Relaxed structures from a DFT study of these cases:
- a 2-atom Ru cluster on Pt(111)
- a single Ru adatom on Pt(111)
- a 3-atom Ru cluster on Pt(111)
- a 4-atom Ru cluster on Pt(111)
- a 5-atom Ru cluster on Pt(111)
- a 6-atom Ru cluster on Pt(111)

They can include metastable forms and reference structures, such as a clean host or a free molecule. Learned potentials proposed many of the starting structures, and made any amorphous part.

A slab (Pt64Ru, net moment 7.3 μB), relaxed in r2SCAN+rVV10 with the first 32 atoms held:
65
Lattice="11.1036 0 0 5.5518 9.616 0 0 0 25.3" pbc="T T F"
Pt 1.388 0.801 2
Pt 4.164 0.801 2
Pt 6.94 0.801 2
Pt 9.716 0.801 2
Pt 2.776 3.205 2
Pt 5.552 3.205 2
Pt 8.328 3.205 2
Pt 11.104 3.205 2
Pt 4.164 5.609 2
Pt 6.94 5.609 2
Pt 9.716 5.609 2
Pt 12.492 5.609 2
Pt 5.552 8.013 2
Pt 8.328 8.013 2
Pt 11.104 8.013 2
Pt 13.879 8.013 2
Pt 2.776 1.603 4.266
Pt 5.552 1.603 4.266
Pt 8.328 1.603 4.266
Pt 11.104 1.603 4.266
Pt 4.164 4.007 4.266
Pt 6.94 4.007 4.266
Pt 9.716 4.007 4.266
Pt 12.492 4.007 4.266
Pt 5.552 6.411 4.266
Pt 8.328 6.411 4.266
Pt 11.104 6.411 4.266
Pt 13.879 6.411 4.266
Pt 6.94 8.815 4.266
Pt 9.716 8.815 4.266
Pt 12.492 8.815 4.266
Pt 15.267 8.815 4.266
Pt 8.329 0.002 6.507
Pt 1.392 2.407 6.498
Pt 4.165 2.406 6.497
Pt 6.944 2.41 6.509
Pt 9.716 2.409 6.509
Pt 2.778 4.809 6.497
Pt 5.567 4.817 6.524
Pt 8.329 4.823 6.546
Pt 11.093 4.818 6.524
Pt 4.17 7.214 6.509
Pt 6.953 7.207 6.546
Pt 9.705 7.206 6.545
Pt 12.489 7.214 6.509
Pt 5.556 9.614 6.509
Pt 8.33 9.603 6.524
Pt 11.103 9.614 6.509
Pt 1.37 0.844 8.797
Pt 4.181 0.845 8.798
Pt 6.947 0.798 8.796
Pt 9.707 0.797 8.796
Pt 2.777 3.207 8.806
Pt 5.525 3.172 8.798
Pt 8.328 3.196 8.794
Pt 11.131 3.17 8.797
Pt 6.803 5.532 8.845
Pt 9.856 5.53 8.844
Pt 4.121 5.604 8.798
Pt 12.537 5.604 8.798
Pt 5.543 8.019 8.793
Pt 11.112 8.019 8.793
Pt 13.879 8.022 8.796
Pt 8.329 8.176 8.845
Ru 8.332 6.413 10.563

A slab (Pt64Ru, net moment 3.6 μB), relaxed in RPBE with the first 32 atoms held:
65
Lattice="11.2939 0 0 5.6469 9.7808 0 0 0 25.7336" pbc="T T F"
Pt 1.412 0.815 2.034
Pt 4.235 0.815 2.034
Pt 7.059 0.815 2.034
Pt 9.883 0.815 2.034
Pt 2.824 3.26 2.034
Pt 5.647 3.26 2.034
Pt 8.471 3.26 2.034
Pt 11.294 3.26 2.034
Pt 4.235 5.705 2.034
Pt 7.059 5.705 2.034
Pt 9.883 5.705 2.034
Pt 12.706 5.705 2.034
Pt 5.647 8.15 2.034
Pt 8.471 8.15 2.034
Pt 11.294 8.15 2.034
Pt 14.117 8.15 2.034
Pt 2.824 1.631 4.339
Pt 5.647 1.631 4.339
Pt 8.471 1.631 4.339
Pt 11.294 1.631 4.339
Pt 4.235 4.076 4.339
Pt 7.059 4.076 4.339
Pt 9.883 4.076 4.339
Pt 12.706 4.076 4.339
Pt 5.647 6.521 4.339
Pt 8.471 6.521 4.339
Pt 11.294 6.521 4.339
Pt 14.117 6.521 4.339
Pt 7.059 8.966 4.339
Pt 9.883 8.966 4.339
Pt 12.706 8.966 4.339
Pt 15.529 8.966 4.339
Pt 8.471 0.001 6.612
Pt 1.414 2.447 6.601
Pt 4.234 2.447 6.601
Pt 7.063 2.452 6.615
Pt 9.88 2.452 6.615
Pt 2.824 4.89 6.601
Pt 5.664 4.901 6.632
Pt 11.278 4.901 6.632
Pt 4.243 7.336 6.615
Pt 12.7 7.337 6.615
Pt 5.651 9.776 6.615
Pt 8.471 9.763 6.632
Pt 11.291 9.776 6.615
Pt 8.471 4.911 6.667
Pt 7.076 7.327 6.667
Pt 9.866 7.327 6.667
Pt 7.069 0.811 8.936
Pt 9.875 0.811 8.936
Pt 1.392 0.865 8.939
Pt 4.258 0.865 8.939
Pt 5.617 3.219 8.939
Pt 11.327 3.219 8.939
Pt 2.825 3.261 8.948
Pt 8.472 3.254 8.936
Pt 4.184 5.7 8.939
Pt 12.76 5.7 8.939
Pt 5.643 8.155 8.936
Pt 11.301 8.155 8.936
Pt 14.119 8.162 8.936
Pt 6.892 5.609 9.009
Pt 10.052 5.609 9.009
Pt 8.472 8.346 9.009
Ru 8.472 6.521 10.676

A slab (Pt64Ru, net moment 3.2 μB), relaxed in PBEsol with the first 32 atoms held:
65
Lattice="11.0829 0 0 5.5415 9.5981 0 0 0 25.2529" pbc="T T F"
Pt 1.386 0.799 1.996
Pt 4.156 0.799 1.996
Pt 6.927 0.799 1.996
Pt 9.698 0.799 1.996
Pt 2.771 3.199 1.996
Pt 5.542 3.199 1.996
Pt 8.312 3.199 1.996
Pt 11.083 3.199 1.996
Pt 4.156 5.599 1.996
Pt 6.927 5.599 1.996
Pt 9.698 5.599 1.996
Pt 12.469 5.599 1.996
Pt 5.542 7.998 1.996
Pt 8.312 7.998 1.996
Pt 11.083 7.998 1.996
Pt 13.853 7.998 1.996
Pt 2.771 1.6 4.258
Pt 5.542 1.6 4.258
Pt 8.312 1.6 4.258
Pt 11.083 1.6 4.258
Pt 4.156 4 4.258
Pt 6.927 4 4.258
Pt 9.698 4 4.258
Pt 12.469 4 4.258
Pt 5.542 6.399 4.258
Pt 8.312 6.399 4.258
Pt 11.083 6.399 4.258
Pt 13.853 6.399 4.258
Pt 6.927 8.799 4.258
Pt 9.698 8.799 4.258
Pt 12.469 8.799 4.258
Pt 15.239 8.799 4.258
Pt 8.312 0.001 6.491
Pt 1.388 2.401 6.48
Pt 4.155 2.401 6.48
Pt 6.93 2.404 6.494
Pt 9.695 2.404 6.494
Pt 2.771 4.797 6.48
Pt 5.555 4.807 6.506
Pt 8.313 4.816 6.54
Pt 11.07 4.807 6.506
Pt 4.161 7.2 6.494
Pt 6.941 7.191 6.54
Pt 9.684 7.191 6.54
Pt 12.464 7.2 6.494
Pt 5.544 9.594 6.494
Pt 8.313 9.583 6.506
Pt 11.081 9.594 6.494
Pt 1.366 0.846 8.767
Pt 4.177 0.846 8.767
Pt 6.936 0.796 8.767
Pt 9.69 0.796 8.767
Pt 2.771 3.2 8.776
Pt 5.513 3.16 8.767
Pt 8.313 3.193 8.768
Pt 11.113 3.16 8.767
Pt 6.768 5.507 8.829
Pt 9.858 5.507 8.829
Pt 4.108 5.594 8.767
Pt 12.518 5.594 8.767
Pt 5.536 8.002 8.768
Pt 11.089 8.002 8.768
Pt 13.854 8.009 8.767
Pt 8.313 8.184 8.829
Ru 8.313 6.399 10.47

A slab (Pt64Ru2, net moment 5.2 μB), relaxed in r2SCAN+rVV10 with the first 32 atoms held:
66
Lattice="11.1036 0 0 5.5518 9.616 0 0 0 25.3" pbc="T T F"
Pt 1.388 0.801 2
Pt 4.164 0.801 2
Pt 6.94 0.801 2
Pt 9.716 0.801 2
Pt 2.776 3.205 2
Pt 5.552 3.205 2
Pt 8.328 3.205 2
Pt 11.104 3.205 2
Pt 4.164 5.609 2
Pt 6.94 5.609 2
Pt 9.716 5.609 2
Pt 12.492 5.609 2
Pt 5.552 8.013 2
Pt 8.328 8.013 2
Pt 11.104 8.013 2
Pt 13.879 8.013 2
Pt 2.776 1.603 4.266
Pt 5.552 1.603 4.266
Pt 8.328 1.603 4.266
Pt 11.104 1.603 4.266
Pt 4.164 4.007 4.266
Pt 6.94 4.007 4.266
Pt 9.716 4.007 4.266
Pt 12.492 4.007 4.266
Pt 5.552 6.411 4.266
Pt 8.328 6.411 4.266
Pt 11.104 6.411 4.266
Pt 13.879 6.411 4.266
Pt 6.94 8.815 4.266
Pt 9.716 8.815 4.266
Pt 12.492 8.815 4.266
Pt 15.267 8.815 4.266
Pt 2.769 0.004 6.521
Pt 5.543 0.01 6.547
Pt 8.31 0.013 6.529
Pt 4.16 2.415 6.521
Pt 6.924 2.404 6.541
Pt 9.706 2.41 6.511
Pt 12.481 2.415 6.511
Pt 5.558 4.799 6.521
Pt 8.329 4.811 6.515
Pt 11.097 4.822 6.511
Pt 13.88 4.827 6.496
Pt 4.172 7.212 6.494
Pt 6.955 7.218 6.521
Pt 9.712 7.233 6.541
Pt 12.476 7.229 6.528
Pt 16.643 9.613 6.496
Pt 3.999 0.903 8.746
Pt 7.049 0.741 8.835
Pt 1.31 0.819 8.789
Pt 9.742 0.812 8.805
Pt 8.322 3.216 8.807
Pt 11.074 3.231 8.802
Pt 2.729 3.275 8.789
Pt 4.17 5.626 8.808
Pt 6.939 5.618 8.813
Pt 9.71 5.621 8.807
Pt 12.504 5.593 8.804
Pt 5.546 8.012 8.809
Pt 11.218 7.959 8.835
Pt 13.948 7.982 8.796
Pt 5.545 3.288 8.874
Pt 8.259 7.989 8.875
Ru 5.562 1.359 10.71
Ru 9.94 8.941 10.708

A slab (Pt64Ru2, net moment 1 μB), relaxed in r2SCAN+rVV10 with the first 32 atoms held:
66
Lattice="11.1036 0 0 5.5518 9.616 0 0 0 25.3" pbc="T T F"
Pt 1.388 0.801 2
Pt 4.164 0.801 2
Pt 6.94 0.801 2
Pt 9.716 0.801 2
Pt 2.776 3.205 2
Pt 5.552 3.205 2
Pt 8.328 3.205 2
Pt 11.104 3.205 2
Pt 4.164 5.609 2
Pt 6.94 5.609 2
Pt 9.716 5.609 2
Pt 12.492 5.609 2
Pt 5.552 8.013 2
Pt 8.328 8.013 2
Pt 11.104 8.013 2
Pt 13.879 8.013 2
Pt 2.776 1.603 4.266
Pt 5.552 1.603 4.266
Pt 8.328 1.603 4.266
Pt 11.104 1.603 4.266
Pt 4.164 4.007 4.266
Pt 6.94 4.007 4.266
Pt 9.716 4.007 4.266
Pt 12.492 4.007 4.266
Pt 5.552 6.411 4.266
Pt 8.328 6.411 4.266
Pt 11.104 6.411 4.266
Pt 13.879 6.411 4.266
Pt 6.94 8.815 4.266
Pt 9.716 8.815 4.266
Pt 12.492 8.815 4.266
Pt 15.267 8.815 4.266
Pt 2.771 0.006 6.516
Pt 8.325 0.007 6.522
Pt 4.156 2.407 6.516
Pt 6.943 2.402 6.521
Pt 9.718 2.408 6.516
Pt 12.486 2.408 6.515
Pt 2.78 4.815 6.503
Pt 5.553 4.809 6.507
Pt 8.323 4.812 6.504
Pt 11.102 4.806 6.515
Pt 4.163 7.213 6.505
Pt 6.94 7.212 6.508
Pt 9.719 7.211 6.52
Pt 12.484 7.21 6.521
Pt 5.549 9.61 6.503
Pt 5.551 0.001 6.575
Pt 1.337 0.801 8.807
Pt 9.759 0.801 8.811
Pt 4.026 0.883 8.788
Pt 7.076 0.883 8.81
Pt 2.747 3.248 8.807
Pt 5.547 3.23 8.791
Pt 8.346 3.249 8.813
Pt 11.096 3.206 8.815
Pt 4.169 5.615 8.803
Pt 6.931 5.615 8.805
Pt 9.685 5.572 8.811
Pt 12.51 5.568 8.81
Pt 11.103 7.852 8.812
Pt 5.55 8.005 8.803
Pt 8.307 8.007 8.792
Pt 13.896 8.002 8.788
Ru 5.53 0.012 10.502
Ru 5.186 0.219 12.582

A slab (Pt64Ru2, net moment 2.1 μB), relaxed in RPBE with the first 32 atoms held:
66
Lattice="11.2939 0 0 5.6469 9.7808 0 0 0 25.7336" pbc="T T F"
Pt 1.412 0.815 2.034
Pt 4.235 0.815 2.034
Pt 7.059 0.815 2.034
Pt 9.883 0.815 2.034
Pt 2.824 3.26 2.034
Pt 5.647 3.26 2.034
Pt 8.471 3.26 2.034
Pt 11.294 3.26 2.034
Pt 4.235 5.705 2.034
Pt 7.059 5.705 2.034
Pt 9.883 5.705 2.034
Pt 12.706 5.705 2.034
Pt 5.647 8.15 2.034
Pt 8.471 8.15 2.034
Pt 11.294 8.15 2.034
Pt 14.117 8.15 2.034
Pt 2.824 1.631 4.339
Pt 5.647 1.631 4.339
Pt 8.471 1.631 4.339
Pt 11.294 1.631 4.339
Pt 4.235 4.076 4.339
Pt 7.059 4.076 4.339
Pt 9.883 4.076 4.339
Pt 12.706 4.076 4.339
Pt 5.647 6.521 4.339
Pt 8.471 6.521 4.339
Pt 11.294 6.521 4.339
Pt 14.117 6.521 4.339
Pt 7.059 8.966 4.339
Pt 9.883 8.966 4.339
Pt 12.706 8.966 4.339
Pt 15.529 8.966 4.339
Pt 2.808 0.006 6.628
Pt 8.441 0.013 6.631
Pt 4.222 2.455 6.628
Pt 9.859 2.453 6.617
Pt 12.682 2.458 6.615
Pt 5.65 4.87 6.637
Pt 8.465 4.894 6.622
Pt 11.276 4.906 6.617
Pt 14.111 4.911 6.597
Pt 4.243 7.331 6.597
Pt 7.078 7.342 6.637
Pt 12.68 7.354 6.631
Pt 16.92 9.775 6.597
Pt 5.629 0.01 6.683
Pt 7.03 2.441 6.656
Pt 9.872 7.362 6.656
Pt 1.294 0.839 8.928
Pt 9.896 0.826 8.939
Pt 4.003 0.948 8.885
Pt 2.743 3.348 8.928
Pt 11.238 3.291 8.944
Pt 12.702 5.686 8.939
Pt 14.186 8.11 8.935
Pt 7.184 0.733 9
Pt 8.44 3.272 8.951
Pt 4.229 5.721 8.951
Pt 7.044 5.713 8.957
Pt 9.856 5.725 8.951
Pt 5.629 8.146 8.951
Pt 11.427 8.081 9
Pt 5.607 3.336 9.058
Pt 8.383 8.146 9.058
Ru 5.623 1.33 10.831
Ru 10.129 9.134 10.831

A slab (Pt64Ru2), relaxed in PBEsol with the first 32 atoms held:
66
Lattice="11.0829 0 0 5.5415 9.5981 0 0 0 25.2529" pbc="T T F"
Pt 1.386 0.799 1.996
Pt 4.156 0.799 1.996
Pt 6.927 0.799 1.996
Pt 9.698 0.799 1.996
Pt 2.771 3.199 1.996
Pt 5.542 3.199 1.996
Pt 8.312 3.199 1.996
Pt 11.083 3.199 1.996
Pt 4.156 5.599 1.996
Pt 6.927 5.599 1.996
Pt 9.698 5.599 1.996
Pt 12.469 5.599 1.996
Pt 5.542 7.998 1.996
Pt 8.312 7.998 1.996
Pt 11.083 7.998 1.996
Pt 13.853 7.998 1.996
Pt 2.771 1.6 4.258
Pt 5.542 1.6 4.258
Pt 8.312 1.6 4.258
Pt 11.083 1.6 4.258
Pt 4.156 4 4.258
Pt 6.927 4 4.258
Pt 9.698 4 4.258
Pt 12.469 4 4.258
Pt 5.542 6.399 4.258
Pt 8.312 6.399 4.258
Pt 11.083 6.399 4.258
Pt 13.853 6.399 4.258
Pt 6.927 8.799 4.258
Pt 9.698 8.799 4.258
Pt 12.469 8.799 4.258
Pt 15.239 8.799 4.258
Pt 8.292 0.008 6.505
Pt 4.149 2.414 6.497
Pt 6.906 2.394 6.536
Pt 9.681 2.404 6.496
Pt 12.451 2.41 6.495
Pt 5.553 4.777 6.517
Pt 8.314 4.798 6.504
Pt 11.071 4.811 6.496
Pt 13.854 4.816 6.478
Pt 4.171 7.189 6.478
Pt 6.952 7.199 6.517
Pt 9.692 7.219 6.536
Pt 12.451 7.212 6.505
Pt 8.296 9.597 6.497
Pt 16.609 9.588 6.478
Pt 5.528 0.007 6.563
Pt 3.942 0.922 8.688
Pt 7.06 0.706 8.831
Pt 1.286 0.817 8.761
Pt 9.722 0.801 8.767
Pt 8.294 3.199 8.785
Pt 11.04 3.223 8.774
Pt 2.705 3.275 8.761
Pt 4.168 5.602 8.78
Pt 6.929 5.596 8.789
Pt 9.688 5.613 8.785
Pt 12.478 5.575 8.767
Pt 11.23 7.928 8.831
Pt 5.543 7.985 8.78
Pt 13.933 7.951 8.764
Pt 5.517 3.255 8.894
Pt 8.251 7.99 8.894
Ru 5.507 1.299 10.618
Ru 9.94 8.976 10.618

A slab (Pt64Ru2, net moment 2 μB), relaxed in RPBE with the first 32 atoms held:
66
Lattice="11.2939 0 0 5.6469 9.7808 0 0 0 25.7336" pbc="T T F"
Pt 1.412 0.815 2.034
Pt 4.235 0.815 2.034
Pt 7.059 0.815 2.034
Pt 9.883 0.815 2.034
Pt 2.824 3.26 2.034
Pt 5.647 3.26 2.034
Pt 8.471 3.26 2.034
Pt 11.294 3.26 2.034
Pt 4.235 5.705 2.034
Pt 7.059 5.705 2.034
Pt 9.883 5.705 2.034
Pt 12.706 5.705 2.034
Pt 5.647 8.15 2.034
Pt 8.471 8.15 2.034
Pt 11.294 8.15 2.034
Pt 14.117 8.15 2.034
Pt 2.824 1.631 4.339
Pt 5.647 1.631 4.339
Pt 8.471 1.631 4.339
Pt 11.294 1.631 4.339
Pt 4.235 4.076 4.339
Pt 7.059 4.076 4.339
Pt 9.883 4.076 4.339
Pt 12.706 4.076 4.339
Pt 5.647 6.521 4.339
Pt 8.471 6.521 4.339
Pt 11.294 6.521 4.339
Pt 14.117 6.521 4.339
Pt 7.059 8.966 4.339
Pt 9.883 8.966 4.339
Pt 12.706 8.966 4.339
Pt 15.529 8.966 4.339
Pt 2.829 0.007 6.632
Pt 8.466 0.007 6.632
Pt 4.233 2.438 6.632
Pt 7.062 2.438 6.631
Pt 9.885 2.447 6.619
Pt 12.704 2.447 6.619
Pt 2.828 4.894 6.609
Pt 5.647 4.889 6.611
Pt 8.466 4.894 6.609
Pt 11.294 4.889 6.619
Pt 7.061 7.337 6.611
Pt 9.89 7.338 6.632
Pt 12.698 7.338 6.632
Pt 15.527 7.337 6.611
Pt 5.648 9.776 6.609
Pt 5.647 0.001 6.674
Pt 1.374 0.815 8.946
Pt 9.923 0.816 8.946
Pt 2.805 3.295 8.946
Pt 5.648 3.29 8.932
Pt 8.491 3.296 8.946
Pt 11.295 3.261 8.949
Pt 4.242 5.709 8.941
Pt 7.053 5.71 8.942
Pt 9.863 5.672 8.946
Pt 12.726 5.672 8.946
Pt 5.648 8.144 8.942
Pt 8.446 8.136 8.933
Pt 14.143 8.137 8.931
Pt 4.12 0.882 8.977
Pt 7.177 0.884 8.975
Pt 11.294 8.016 8.975
Ru 5.651 -0.001 10.753
Ru 5.653 0.004 12.839

A slab (Pt64Ru2, net moment 1.8 μB), relaxed in PBEsol with the first 32 atoms held:
66
Lattice="11.0829 0 0 5.5415 9.5981 0 0 0 25.2529" pbc="T T F"
Pt 1.386 0.799 1.996
Pt 4.156 0.799 1.996
Pt 6.927 0.799 1.996
Pt 9.698 0.799 1.996
Pt 2.771 3.199 1.996
Pt 5.542 3.199 1.996
Pt 8.312 3.199 1.996
Pt 11.083 3.199 1.996
Pt 4.156 5.599 1.996
Pt 6.927 5.599 1.996
Pt 9.698 5.599 1.996
Pt 12.469 5.599 1.996
Pt 5.542 7.998 1.996
Pt 8.312 7.998 1.996
Pt 11.083 7.998 1.996
Pt 13.853 7.998 1.996
Pt 2.771 1.6 4.258
Pt 5.542 1.6 4.258
Pt 8.312 1.6 4.258
Pt 11.083 1.6 4.258
Pt 4.156 4 4.258
Pt 6.927 4 4.258
Pt 9.698 4 4.258
Pt 12.469 4 4.258
Pt 5.542 6.399 4.258
Pt 8.312 6.399 4.258
Pt 11.083 6.399 4.258
Pt 13.853 6.399 4.258
Pt 6.927 8.799 4.258
Pt 9.698 8.799 4.258
Pt 12.469 8.799 4.258
Pt 15.239 8.799 4.258
Pt 2.774 0.005 6.508
Pt 5.542 0.001 6.544
Pt 8.31 0.005 6.508
Pt 4.154 2.396 6.508
Pt 6.93 2.395 6.508
Pt 9.7 2.401 6.497
Pt 12.467 2.401 6.497
Pt 2.776 4.803 6.488
Pt 5.543 4.798 6.491
Pt 8.309 4.802 6.489
Pt 11.084 4.797 6.497
Pt 4.156 7.199 6.491
Pt 6.929 7.199 6.491
Pt 9.704 7.2 6.508
Pt 12.463 7.2 6.508
Pt 5.542 9.593 6.488
Pt 1.349 0.801 8.775
Pt 9.736 0.8 8.776
Pt 4.043 0.866 8.793
Pt 7.041 0.864 8.796
Pt 2.753 3.233 8.775
Pt 5.543 3.224 8.767
Pt 8.332 3.231 8.776
Pt 11.084 3.2 8.779
Pt 4.163 5.602 8.772
Pt 6.923 5.602 8.772
Pt 9.681 5.568 8.776
Pt 12.488 5.568 8.776
Pt 11.086 7.87 8.797
Pt 5.543 7.993 8.772
Pt 8.293 7.987 8.766
Pt 13.877 7.986 8.765
Ru 5.539 0.004 10.548
Ru 5.498 0.03 12.589

A slab (Pt64Ru3, net moment 7.3 μB), relaxed in r2SCAN+rVV10 with the first 32 atoms held:
67
Lattice="11.1036 0 0 5.5518 9.616 0 0 0 25.3" pbc="T T F"
Pt 1.388 0.801 2
Pt 4.164 0.801 2
Pt 6.94 0.801 2
Pt 9.716 0.801 2
Pt 2.776 3.205 2
Pt 5.552 3.205 2
Pt 8.328 3.205 2
Pt 11.104 3.205 2
Pt 4.164 5.609 2
Pt 6.94 5.609 2
Pt 9.716 5.609 2
Pt 12.492 5.609 2
Pt 5.552 8.013 2
Pt 8.328 8.013 2
Pt 11.104 8.013 2
Pt 13.879 8.013 2
Pt 2.776 1.603 4.266
Pt 5.552 1.603 4.266
Pt 8.328 1.603 4.266
Pt 11.104 1.603 4.266
Pt 4.164 4.007 4.266
Pt 6.94 4.007 4.266
Pt 9.716 4.007 4.266
Pt 12.492 4.007 4.266
Pt 5.552 6.411 4.266
Pt 8.328 6.411 4.266
Pt 11.104 6.411 4.266
Pt 13.879 6.411 4.266
Pt 6.94 8.815 4.266
Pt 9.716 8.815 4.266
Pt 12.492 8.815 4.266
Pt 15.267 8.815 4.266
Pt 2.78 0.003 6.51
Pt 5.555 0.001 6.51
Pt 8.335 -0.001 6.527
Pt 4.166 2.407 6.51
Pt 6.949 2.41 6.498
Pt 9.719 2.396 6.512
Pt 12.487 2.41 6.5
Pt 5.555 4.816 6.527
Pt 8.322 4.816 6.512
Pt 11.112 4.813 6.513
Pt 13.881 4.815 6.528
Pt 4.168 7.215 6.546
Pt 6.939 7.216 6.529
Pt 9.718 7.206 6.5
Pt 12.498 7.211 6.528
Pt 5.554 9.614 6.529
Pt 4.188 0.816 8.809
Pt 1.438 0.853 8.807
Pt 6.936 0.856 8.805
Pt 2.774 3.171 8.804
Pt 5.597 3.176 8.805
Pt 8.356 3.223 8.808
Pt 11.114 3.219 8.813
Pt 4.181 5.487 8.78
Pt 9.732 5.613 8.812
Pt 8.396 8.032 8.807
Pt 11.073 8.03 8.804
Pt 5.683 8.09 8.791
Pt 13.782 8.09 8.779
Pt 9.738 0.89 8.874
Pt 7.026 5.585 8.874
Pt 12.435 5.577 8.873
Ru 5.426 6.492 10.787
Ru 14.027 6.496 10.777
Ru 15.275 8.665 10.788

A slab (Pt64Ru3, net moment 1.5 μB), relaxed in r2SCAN+rVV10 with the first 32 atoms held:
67
Lattice="11.1036 0 0 5.5518 9.616 0 0 0 25.3" pbc="T T F"
Pt 1.388 0.801 2
Pt 4.164 0.801 2
Pt 6.94 0.801 2
Pt 9.716 0.801 2
Pt 2.776 3.205 2
Pt 5.552 3.205 2
Pt 8.328 3.205 2
Pt 11.104 3.205 2
Pt 4.164 5.609 2
Pt 6.94 5.609 2
Pt 9.716 5.609 2
Pt 12.492 5.609 2
Pt 5.552 8.013 2
Pt 8.328 8.013 2
Pt 11.104 8.013 2
Pt 13.879 8.013 2
Pt 2.776 1.603 4.266
Pt 5.552 1.603 4.266
Pt 8.328 1.603 4.266
Pt 11.104 1.603 4.266
Pt 4.164 4.007 4.266
Pt 6.94 4.007 4.266
Pt 9.716 4.007 4.266
Pt 12.492 4.007 4.266
Pt 5.552 6.411 4.266
Pt 8.328 6.411 4.266
Pt 11.104 6.411 4.266
Pt 13.879 6.411 4.266
Pt 6.94 8.815 4.266
Pt 9.716 8.815 4.266
Pt 12.492 8.815 4.266
Pt 15.267 8.815 4.266
Pt 2.786 0.006 6.52
Pt 5.568 0.032 6.516
Pt 8.316 0.034 6.517
Pt 11.097 0.007 6.519
Pt 1.389 2.39 6.494
Pt 4.17 2.429 6.516
Pt 9.71 2.434 6.516
Pt 5.555 4.822 6.527
Pt 8.325 4.824 6.528
Pt 11.111 4.816 6.5
Pt 13.877 4.817 6.501
Pt 6.944 7.222 6.542
Pt 9.723 7.24 6.513
Pt 12.494 7.223 6.501
Pt 15.263 7.237 6.511
Pt 6.942 2.445 6.557
Pt 1.402 0.817 8.829
Pt 4.166 0.844 8.807
Pt 6.952 0.904 8.834
Pt 9.737 0.854 8.804
Pt 2.725 3.237 8.801
Pt 5.376 3.213 8.84
Pt 11.181 3.235 8.803
Pt 4.115 5.674 8.782
Pt 6.962 5.676 8.779
Pt 9.796 5.67 8.778
Pt 12.505 5.665 8.807
Pt 5.441 8.116 8.829
Pt 8.457 8.109 8.842
Pt 11.162 8.082 8.805
Pt 13.842 8.086 8.805
Pt 8.528 3.219 8.853
Ru 6.934 3.884 10.592
Ru 6.925 7.308 10.681
Ru 6.867 5.562 12.094

A slab (Pt64Ru3, net moment 7.4 μB), relaxed in r2SCAN+rVV10 with the first 32 atoms held:
67
Lattice="11.1036 0 0 5.5518 9.616 0 0 0 25.3" pbc="T T F"
Pt 1.388 0.801 2
Pt 4.164 0.801 2
Pt 6.94 0.801 2
Pt 9.716 0.801 2
Pt 2.776 3.205 2
Pt 5.552 3.205 2
Pt 8.328 3.205 2
Pt 11.104 3.205 2
Pt 4.164 5.609 2
Pt 6.94 5.609 2
Pt 9.716 5.609 2
Pt 12.492 5.609 2
Pt 5.552 8.013 2
Pt 8.328 8.013 2
Pt 11.104 8.013 2
Pt 13.879 8.013 2
Pt 2.776 1.603 4.266
Pt 5.552 1.603 4.266
Pt 8.328 1.603 4.266
Pt 11.104 1.603 4.266
Pt 4.164 4.007 4.266
Pt 6.94 4.007 4.266
Pt 9.716 4.007 4.266
Pt 12.492 4.007 4.266
Pt 5.552 6.411 4.266
Pt 8.328 6.411 4.266
Pt 11.104 6.411 4.266
Pt 13.879 6.411 4.266
Pt 6.94 8.815 4.266
Pt 9.716 8.815 4.266
Pt 12.492 8.815 4.266
Pt 15.267 8.815 4.266
Pt 2.777 0 6.514
Pt 5.559 0.004 6.503
Pt 11.098 0.004 6.502
Pt 1.39 2.409 6.532
Pt 4.164 2.408 6.531
Pt 6.933 2.408 6.516
Pt 9.724 2.408 6.516
Pt 2.776 4.808 6.55
Pt 5.549 4.806 6.531
Pt 8.328 4.8 6.502
Pt 11.107 4.806 6.53
Pt 4.161 7.209 6.531
Pt 6.941 7.212 6.514
Pt 9.716 7.212 6.514
Pt 12.495 7.21 6.53
Pt 13.881 9.607 6.516
Pt 1.368 0.757 8.809
Pt 4.188 0.756 8.81
Pt 6.951 0.805 8.816
Pt 9.71 0.806 8.815
Pt 2.78 3.073 8.789
Pt 8.33 3.195 8.816
Pt 6.991 5.611 8.81
Pt 9.667 5.611 8.809
Pt 4.281 5.673 8.789
Pt 12.377 5.676 8.786
Pt 8.329 8.013 8.815
Pt 5.58 8.053 8.809
Pt 11.077 8.055 8.809
Pt 5.624 3.164 8.877
Pt 11.038 3.166 8.877
Pt 13.881 8.091 8.876
Ru 4.031 4.084 10.79
Ru 12.628 4.087 10.788
Ru 13.878 6.253 10.788
